Relaxed structures: R-3m Bi3Se4(0001) on Pnma GeSe(001)

5 cells of Bi3Se4(0001) on 2 of GeSe(001), with [10-10] along [010]; the film is strained by +1.0% and +0.8% in the plane and −1.4% along its normal. The learned potential PET-MAD placed the film on the substrate, for up to three pairs of terminations. DFT then relaxed up to 6 Å on each side of the interface, with the rest of the substrate held and the rest of the film rigid, and the same atoms of each slab alone.

The interface (15 Bi, 40 Ge and 60 Se atoms), relaxed in r2SCAN+rVV10:
115
Lattice="-7.5709 0 0 -3.7854 -10.9043 0 0 0 50.4" pbc="T T F"
Ge -8.517 -10.392 7.643
Ge -4.731 -10.392 7.643
Se -4.735 -1.708 8.923
Se -0.949 -1.708 8.923
Se -10.409 -9.37 9.003
Se -6.623 -9.37 9.003
Ge -6.627 -6.803 9.468
Ge -2.842 -6.803 9.468
Ge -6.628 -1.326 10.603
Ge -2.843 -1.326 10.603
Se -8.52 -7.095 11.137
Se -4.734 -7.095 11.137
Se -6.623 -3.816 11.218
Se -2.838 -3.816 11.218
Ge -8.517 -9.614 11.789
Ge -4.731 -9.614 11.789
Ge -8.515 -4.086 12.913
Ge -4.73 -4.086 12.913
Se -10.41 -9.292 13.475
Se -6.625 -9.292 13.475
Se -4.732 -1.612 13.578
Se -0.946 -1.612 13.578
Ge -6.625 -6.796 14.058
Ge -2.839 -6.796 14.058
Ge -6.624 -1.344 15.28
Ge -2.839 -1.344 15.28
Se -8.517 -7.064 15.76
Se -4.732 -7.064 15.76
Se -6.625 -3.84 15.864
Se -2.839 -3.84 15.864
Ge -8.517 -9.56 16.343
Ge -4.732 -9.56 16.343
Ge -8.517 -4.108 17.566
Ge -4.732 -4.108 17.566
Se -10.41 -9.292 18.046
Se -6.625 -9.292 18.046
Se -4.732 -1.612 18.149
Se -0.946 -1.612 18.149
Ge -6.625 -6.796 18.629
Ge -2.839 -6.796 18.629
Ge -6.624 -1.344 19.852
Ge -2.839 -1.344 19.852
Se -8.517 -7.064 20.331
Se -4.732 -7.064 20.331
Se -6.625 -3.84 20.435
Se -2.839 -3.84 20.435
Ge -8.517 -9.56 20.915
Ge -4.732 -9.56 20.915
Ge -8.517 -4.108 22.137
Ge -4.732 -4.108 22.137
Se -10.41 -9.292 22.617
Se -6.625 -9.292 22.617
Se -4.732 -1.612 22.72
Se -0.946 -1.612 22.72
Ge -6.625 -6.796 23.2
Ge -2.839 -6.796 23.2
Ge -6.624 -1.344 24.423
Ge -2.839 -1.344 24.423
Se -8.517 -7.064 24.903
Se -4.732 -7.064 24.903
Se -6.626 -3.825 24.967
Se -2.837 -3.834 25.02
Ge -8.497 -9.535 25.598
Ge -4.742 -9.534 25.584
Ge -8.49 -4.136 26.675
Ge -4.74 -4.11 26.709
Se -4.752 -1.569 27.247
Se -10.412 -9.273 27.299
Se -6.611 -9.222 27.305
Se -0.924 -1.587 27.335
Ge -2.77 -6.799 27.903
Ge -6.667 -6.714 27.883
Ge -2.875 -1.385 28.991
Ge -6.583 -1.262 28.99
Se -2.796 -3.931 29.129
Se -8.476 -7.257 29.625
Se -4.744 -7.107 29.576
Se -6.643 -3.872 29.567
Ge -4.601 -4.827 30.463
Ge -8.613 -5.085 30.98
Se -2.475 -2.505 32.557
Se -2.857 -7.908 32.694
Se -6.727 -9.685 32.808
Se -6.582 -1.056 32.831
Se -6.75 -5.55 32.926
Bi -3.616 -5.058 33.05
Bi -4.222 -9.783 34.176
Bi -8.086 -7.628 34.193
Bi -7.829 -3.152 34.218
Bi -4.109 -0.951 34.199
Se -9.233 -5.405 36.145
Se -9.264 -9.801 36.176
Se -5.432 -7.663 36.168
Se -5.426 -3.219 36.157
Se -1.623 -1.115 36.156
Bi -6.735 -9.802 37.73
Bi -2.95 -7.621 37.73
Bi -6.735 -5.44 37.73
Bi -2.95 -3.26 37.73
Bi -6.735 -1.079 37.73
Se -4.213 -9.801 39.34
Se -7.999 -7.62 39.34
Se -4.213 -5.439 39.34
Se -7.999 -3.258 39.34
Se -4.213 -1.077 39.34
Bi -9.259 -9.797 41.296
Bi -5.474 -7.616 41.296
Bi -9.259 -5.435 41.296
Bi -5.474 -3.254 41.296
Bi -1.688 -1.073 41.296
Se -6.739 -9.797 42.665
Se -2.954 -7.616 42.665
Se -6.74 -5.435 42.665
Se -2.954 -3.254 42.665
Se -6.739 -1.073 42.665

The strained slab of R-3m Bi3Se4(0001) alone (15 Bi and 20 Se atoms), relaxed in r2SCAN+rVV10:
35
Lattice="-7.5709 0 0 -3.7854 -10.9043 0 0 0 23.04" pbc="T T F"
Se -6.669 -9.694 6.624
Se -2.884 -7.513 6.624
Se -6.669 -5.332 6.624
Se -2.884 -3.151 6.624
Se -6.669 -0.97 6.624
Bi -4.175 -9.7 7.966
Bi -7.96 -7.519 7.966
Bi -4.175 -5.338 7.966
Bi -7.96 -3.157 7.966
Bi -4.175 -0.976 7.966
Se -9.198 -9.687 9.931
Se -5.413 -7.506 9.931
Se -9.198 -5.326 9.931
Se -5.413 -3.145 9.931
Se -1.628 -0.964 9.931
Bi -6.701 -9.686 11.518
Bi -2.916 -7.505 11.518
Bi -6.701 -5.324 11.518
Bi -2.916 -3.144 11.518
Bi -6.701 -0.963 11.518
Se -4.179 -9.685 13.128
Se -7.965 -7.504 13.128
Se -4.179 -5.323 13.128
Se -7.965 -3.142 13.128
Se -4.179 -0.962 13.128
Bi -9.225 -9.681 15.084
Bi -5.439 -7.5 15.084
Bi -9.225 -5.319 15.084
Bi -5.44 -3.138 15.084
Bi -1.654 -0.958 15.084
Se -6.705 -9.681 16.452
Se -2.92 -7.5 16.452
Se -6.705 -5.319 16.452
Se -2.92 -3.138 16.452
Se -6.705 -0.957 16.452
